Relaxed structures from a DFT study of CH3CC adsorbed on Al-terminated Al3Ta(110)

They can include metastable forms and reference structures, such as a clean host or a free molecule. Learned potentials proposed many of the starting structures, and made any amorphous part.

A slab (Al66C3H3Ta18), relaxed in rev-vdW-DF2 with the first 48 atoms held:
90
Lattice="10.8783 0 0 -2.7196 12.8247 0 0 0 25" pbc="T T F"
Al 1.36 2.138 6
Al 4.079 2.138 6
Al 6.799 2.138 6
Al 9.518 2.138 6
Al -1.36 6.412 6
Al 1.36 6.412 6
Al 4.079 6.412 6
Al 6.799 6.412 6
Al -1.36 10.687 6
Al 1.36 10.687 6
Al 4.079 10.687 6
Al 6.799 10.687 6
Al 0 0 7.36
Ta 2.72 0 7.36
Al 5.439 0 7.36
Ta 8.159 0 7.36
Ta 0 4.275 7.36
Al 2.72 4.275 7.36
Ta 5.439 4.275 7.36
Al 8.159 4.275 7.36
Al 0 8.55 7.36
Ta 2.72 8.55 7.36
Al 5.439 8.55 7.36
Ta 8.159 8.55 7.36
Al 1.36 2.138 8.72
Al 4.079 2.138 8.72
Al 6.799 2.138 8.72
Al 9.518 2.138 8.72
Al -1.36 6.412 8.72
Al 1.36 6.412 8.72
Al 4.079 6.412 8.72
Al 6.799 6.412 8.72
Al -1.36 10.687 8.72
Al 1.36 10.687 8.72
Al 4.079 10.687 8.72
Al 6.799 10.687 8.72
Ta 0 0 10.079
Al 2.72 0 10.079
Ta 5.439 0 10.079
Al 8.159 0 10.079
Al 0 4.275 10.079
Ta 2.72 4.275 10.079
Al 5.439 4.275 10.079
Ta 8.159 4.275 10.079
Ta 0 8.55 10.079
Al 2.72 8.55 10.079
Ta 5.439 8.55 10.079
Al 8.159 8.55 10.079
Al 1.356 2.132 11.414
Al 4.069 2.131 11.411
Al 6.808 2.131 11.411
Al 9.522 2.131 11.415
Al 1.364 6.415 11.415
Al 4.081 6.418 11.436
Al 6.796 6.419 11.437
Al 9.514 6.415 11.414
Al -1.358 10.692 11.41
Al 1.356 10.689 11.411
Al 4.078 10.691 11.411
Al 6.803 10.694 11.41
Ta -0.002 4.258 12.771
Ta 2.718 8.556 12.769
Ta 8.162 8.558 12.771
Ta -0.001 12.817 12.783
Ta 5.44 12.809 12.79
Ta 5.439 4.285 12.856
Al 5.439 8.581 12.926
Al 2.697 4.27 13.001
Al 8.181 4.27 13.001
Al 0 8.547 13.004
Al -2.718 12.818 13.015
Al 2.718 12.796 13.009
Al -1.361 10.679 14.045
Al 1.359 10.678 14.049
Al 1.353 2.126 14.056
Al 4.073 2.09 14.054
Al 6.804 2.089 14.056
Al 9.526 2.124 14.056
Al -1.326 6.399 14.054
Al 1.327 6.4 14.053
Al 4.076 10.677 14.062
Al 6.807 10.679 14.06
Al 3.97 6.546 14.16
Al 6.91 6.55 14.159
C 5.442 5.092 14.731
C 5.444 6.099 15.629
C 5.446 6.228 17.12
H 5.436 7.282 17.43
H 4.561 5.734 17.554
H 6.343 5.753 17.55

A slab (Al66C3H3Ta18), relaxed in rev-vdW-DF2 with the first 48 atoms held:
90
Lattice="10.8783 0 0 -2.7196 12.8247 0 0 0 25" pbc="T T F"
Al 1.36 2.138 6
Al 4.079 2.138 6
Al 6.799 2.138 6
Al 9.518 2.138 6
Al -1.36 6.412 6
Al 1.36 6.412 6
Al 4.079 6.412 6
Al 6.799 6.412 6
Al -1.36 10.687 6
Al 1.36 10.687 6
Al 4.079 10.687 6
Al 6.799 10.687 6
Al 0 0 7.36
Ta 2.72 0 7.36
Al 5.439 0 7.36
Ta 8.159 0 7.36
Ta 0 4.275 7.36
Al 2.72 4.275 7.36
Ta 5.439 4.275 7.36
Al 8.159 4.275 7.36
Al 0 8.55 7.36
Ta 2.72 8.55 7.36
Al 5.439 8.55 7.36
Ta 8.159 8.55 7.36
Al 1.36 2.138 8.72
Al 4.079 2.138 8.72
Al 6.799 2.138 8.72
Al 9.518 2.138 8.72
Al -1.36 6.412 8.72
Al 1.36 6.412 8.72
Al 4.079 6.412 8.72
Al 6.799 6.412 8.72
Al -1.36 10.687 8.72
Al 1.36 10.687 8.72
Al 4.079 10.687 8.72
Al 6.799 10.687 8.72
Ta 0 0 10.079
Al 2.72 0 10.079
Ta 5.439 0 10.079
Al 8.159 0 10.079
Al 0 4.275 10.079
Ta 2.72 4.275 10.079
Al 5.439 4.275 10.079
Ta 8.159 4.275 10.079
Ta 0 8.55 10.079
Al 2.72 8.55 10.079
Ta 5.439 8.55 10.079
Al 8.159 8.55 10.079
Al 1.36 2.14 11.445
Al 4.077 2.135 11.414
Al 6.795 2.139 11.448
Al -1.361 6.422 11.435
Al 1.359 6.405 11.413
Al 4.063 6.418 11.409
Al 6.772 6.441 11.398
Al -1.352 10.675 11.408
Al 1.366 10.691 11.41
Al 4.079 10.693 11.408
Al 6.798 10.683 11.41
Al 9.514 2.114 11.467
Ta 5.365 4.287 12.752
Al 8.008 4.363 12.812
Ta 8.15 8.544 12.805
Ta 2.712 8.557 12.783
Ta 0.035 12.812 12.777
Ta 5.45 12.819 12.77
Ta -0.093 4.255 12.87
Al -2.678 12.762 12.932
Al 5.466 0.03 13.03
Al 2.67 4.253 13.04
Al 0 8.556 13.008
Al 5.427 8.552 13.007
Al 4.047 6.408 14.043
Al 1.376 10.686 14.046
Al 4.092 10.705 14.047
Al 1.39 2.063 14.134
Al 4.096 2.155 14.057
Al 6.894 2.222 14.136
Al 6.741 6.412 14.056
Al 9.502 6.427 14.137
Al 1.346 6.457 14.063
Al -1.341 10.68 14.055
Al 6.798 10.695 14.053
Al 9.641 1.827 14.336
C 9.384 4.019 14.351
C 8.527 3.285 15.192
C 8.158 3.714 16.589
H 7.435 4.553 16.551
H 9.044 4.069 17.142
H 7.69 2.901 17.163

A slab (Al66C3H3Ta18), relaxed in rev-vdW-DF2 with the first 48 atoms held:
90
Lattice="10.8783 0 0 -2.7196 12.8247 0 0 0 25" pbc="T T F"
Al 1.36 2.138 6
Al 4.079 2.138 6
Al 6.799 2.138 6
Al 9.518 2.138 6
Al -1.36 6.412 6
Al 1.36 6.412 6
Al 4.079 6.412 6
Al 6.799 6.412 6
Al -1.36 10.687 6
Al 1.36 10.687 6
Al 4.079 10.687 6
Al 6.799 10.687 6
Al 0 0 7.36
Ta 2.72 0 7.36
Al 5.439 0 7.36
Ta 8.159 0 7.36
Ta 0 4.275 7.36
Al 2.72 4.275 7.36
Ta 5.439 4.275 7.36
Al 8.159 4.275 7.36
Al 0 8.55 7.36
Ta 2.72 8.55 7.36
Al 5.439 8.55 7.36
Ta 8.159 8.55 7.36
Al 1.36 2.138 8.72
Al 4.079 2.138 8.72
Al 6.799 2.138 8.72
Al 9.518 2.138 8.72
Al -1.36 6.412 8.72
Al 1.36 6.412 8.72
Al 4.079 6.412 8.72
Al 6.799 6.412 8.72
Al -1.36 10.687 8.72
Al 1.36 10.687 8.72
Al 4.079 10.687 8.72
Al 6.799 10.687 8.72
Ta 0 0 10.079
Al 2.72 0 10.079
Ta 5.439 0 10.079
Al 8.159 0 10.079
Al 0 4.275 10.079
Ta 2.72 4.275 10.079
Al 5.439 4.275 10.079
Ta 8.159 4.275 10.079
Ta 0 8.55 10.079
Al 2.72 8.55 10.079
Ta 5.439 8.55 10.079
Al 8.159 8.55 10.079
Al 1.361 2.135 11.412
Al 4.081 2.139 11.412
Al 6.797 2.141 11.41
Al 9.516 2.137 11.413
Al -1.358 6.415 11.413
Al 1.36 6.409 11.412
Al 4.079 6.411 11.41
Al 6.798 6.417 11.412
Al -1.364 10.69 11.419
Al 1.356 10.689 11.416
Al 4.084 10.69 11.418
Al 6.805 10.69 11.443
Ta 8.165 8.549 12.743
Ta 8.149 0.002 12.775
Ta 0.003 4.262 12.799
Ta 5.437 4.277 12.789
Ta 2.718 8.542 12.789
Ta 0.001 12.823 12.779
Al 8.153 12.806 12.947
Al 5.437 0.002 12.999
Al 2.721 4.269 12.999
Al 8.157 4.275 13.007
Al -0.007 8.555 13.017
Al 5.451 8.57 13.028
Al 4.081 2.132 14.047
Al 6.8 2.131 14.045
Al 1.354 6.408 14.047
Al 4.088 6.414 14.045
Al 6.813 6.428 14.047
Al 9.505 6.423 14.05
Al 1.36 2.124 14.054
Al 9.51 2.12 14.053
Al -1.356 10.685 14.129
Al 1.363 10.699 14.052
Al 4.063 10.702 14.057
Al 6.766 10.704 14.192
C 8.004 10.912 15.736
C -1.906 11.028 16.506
H -0.205 12.057 17.214
C -0.851 11.207 17.489
H -0.218 10.31 17.573
H -1.287 11.414 18.479

A slab (Al66C3H3Ta18), relaxed in rev-vdW-DF2 with the first 48 atoms held:
90
Lattice="10.8783 0 0 -2.7196 12.8247 0 0 0 25" pbc="T T F"
Al 1.36 2.138 6
Al 4.079 2.138 6
Al 6.799 2.138 6
Al 9.518 2.138 6
Al -1.36 6.412 6
Al 1.36 6.412 6
Al 4.079 6.412 6
Al 6.799 6.412 6
Al -1.36 10.687 6
Al 1.36 10.687 6
Al 4.079 10.687 6
Al 6.799 10.687 6
Al 0 0 7.36
Ta 2.72 0 7.36
Al 5.439 0 7.36
Ta 8.159 0 7.36
Ta 0 4.275 7.36
Al 2.72 4.275 7.36
Ta 5.439 4.275 7.36
Al 8.159 4.275 7.36
Al 0 8.55 7.36
Ta 2.72 8.55 7.36
Al 5.439 8.55 7.36
Ta 8.159 8.55 7.36
Al 1.36 2.138 8.72
Al 4.079 2.138 8.72
Al 6.799 2.138 8.72
Al 9.518 2.138 8.72
Al -1.36 6.412 8.72
Al 1.36 6.412 8.72
Al 4.079 6.412 8.72
Al 6.799 6.412 8.72
Al -1.36 10.687 8.72
Al 1.36 10.687 8.72
Al 4.079 10.687 8.72
Al 6.799 10.687 8.72
Ta 0 0 10.079
Al 2.72 0 10.079
Ta 5.439 0 10.079
Al 8.159 0 10.079
Al 0 4.275 10.079
Ta 2.72 4.275 10.079
Al 5.439 4.275 10.079
Ta 8.159 4.275 10.079
Ta 0 8.55 10.079
Al 2.72 8.55 10.079
Ta 5.439 8.55 10.079
Al 8.159 8.55 10.079
Al 1.358 2.148 11.414
Al 4.08 2.139 11.413
Al 6.798 2.134 11.402
Al 9.512 2.147 11.402
Al 1.36 6.407 11.443
Al 4.075 6.414 11.412
Al 6.802 6.42 11.408
Al 9.519 6.393 11.435
Al -1.359 10.692 11.41
Al 1.365 10.695 11.408
Al 4.084 10.694 11.408
Al 6.799 10.693 11.408
Ta 5.442 4.259 12.772
Ta 2.731 8.568 12.765
Ta 8.157 8.573 12.775
Ta 0.005 12.822 12.79
Ta 5.445 12.823 12.782
Ta -0.038 4.279 12.922
Al 8.126 4.296 12.948
Al 0.011 8.589 12.949
Al 2.735 4.274 13.029
Al 5.443 8.565 12.997
Al -2.71 12.798 12.986
Al 2.726 12.823 13.004
Al 6.804 2.133 14.032
Al 9.525 2.086 14.007
Al 4.15 6.409 14.048
Al 6.772 6.421 14.047
Al 4.086 10.69 14.046
Al 6.803 10.688 14.05
Al 1.391 2.097 14.056
Al 4.098 2.126 14.052
Al 9.393 6.535 14.061
Al 1.561 6.568 14.139
Al -1.353 10.694 14.058
Al 1.375 10.691 14.055
C 0.157 5.618 14.972
C -0.809 4.733 15.154
H 8.342 3.85 16.119
C 9.36 4.199 16.353
H 9.927 3.334 16.749
H 9.308 4.961 17.146

A slab (Al66C3H3Ta18), relaxed in rev-vdW-DF2 with the first 48 atoms held:
90
Lattice="10.8783 0 0 -2.7196 12.8247 0 0 0 25" pbc="T T F"
Al 1.36 2.138 6
Al 4.079 2.138 6
Al 6.799 2.138 6
Al 9.518 2.138 6
Al -1.36 6.412 6
Al 1.36 6.412 6
Al 4.079 6.412 6
Al 6.799 6.412 6
Al -1.36 10.687 6
Al 1.36 10.687 6
Al 4.079 10.687 6
Al 6.799 10.687 6
Al 0 0 7.36
Ta 2.72 0 7.36
Al 5.439 0 7.36
Ta 8.159 0 7.36
Ta 0 4.275 7.36
Al 2.72 4.275 7.36
Ta 5.439 4.275 7.36
Al 8.159 4.275 7.36
Al 0 8.55 7.36
Ta 2.72 8.55 7.36
Al 5.439 8.55 7.36
Ta 8.159 8.55 7.36
Al 1.36 2.138 8.72
Al 4.079 2.138 8.72
Al 6.799 2.138 8.72
Al 9.518 2.138 8.72
Al -1.36 6.412 8.72
Al 1.36 6.412 8.72
Al 4.079 6.412 8.72
Al 6.799 6.412 8.72
Al -1.36 10.687 8.72
Al 1.36 10.687 8.72
Al 4.079 10.687 8.72
Al 6.799 10.687 8.72
Ta 0 0 10.079
Al 2.72 0 10.079
Ta 5.439 0 10.079
Al 8.159 0 10.079
Al 0 4.275 10.079
Ta 2.72 4.275 10.079
Al 5.439 4.275 10.079
Ta 8.159 4.275 10.079
Ta 0 8.55 10.079
Al 2.72 8.55 10.079
Ta 5.439 8.55 10.079
Al 8.159 8.55 10.079
Al 1.362 2.127 11.414
Al 4.085 2.128 11.402
Al 6.8 2.141 11.402
Al 9.518 2.136 11.413
Al 1.359 6.407 11.41
Al 4.079 6.407 11.408
Al 6.794 6.405 11.408
Al 9.513 6.404 11.408
Al -1.36 10.693 11.443
Al 1.359 10.707 11.435
Al 4.077 10.68 11.408
Al 6.804 10.686 11.412
Ta 8.155 0.016 12.772
Ta -0.005 4.277 12.79
Ta 5.434 4.276 12.781
Ta 2.721 8.527 12.776
Ta 8.147 8.531 12.765
Al -0.012 8.511 12.949
Ta 0.038 12.821 12.922
Al 2.752 12.803 12.948
Al 10.863 0.001 13.029
Al 2.71 4.302 12.986
Al 8.152 4.277 13.004
Al 5.435 8.534 12.998
Al 6.794 2.142 14.031
Al 4.073 2.189 14.007
Al 4.076 6.412 14.05
Al 6.792 6.409 14.046
Al 4.106 10.678 14.047
Al 6.728 10.691 14.048
Al 9.5 2.149 14.052
Al 1.329 2.178 14.056
Al 1.353 6.405 14.058
Al 9.503 6.408 14.055
Al -1.561 10.532 14.139
Al 1.485 10.564 14.061
C -0.158 11.483 14.972
C 0.812 12.365 15.153
H 5.261 0.42 16.115
C 4.242 0.074 16.351
H 3.678 0.94 16.748
H 1.574 12.136 17.144
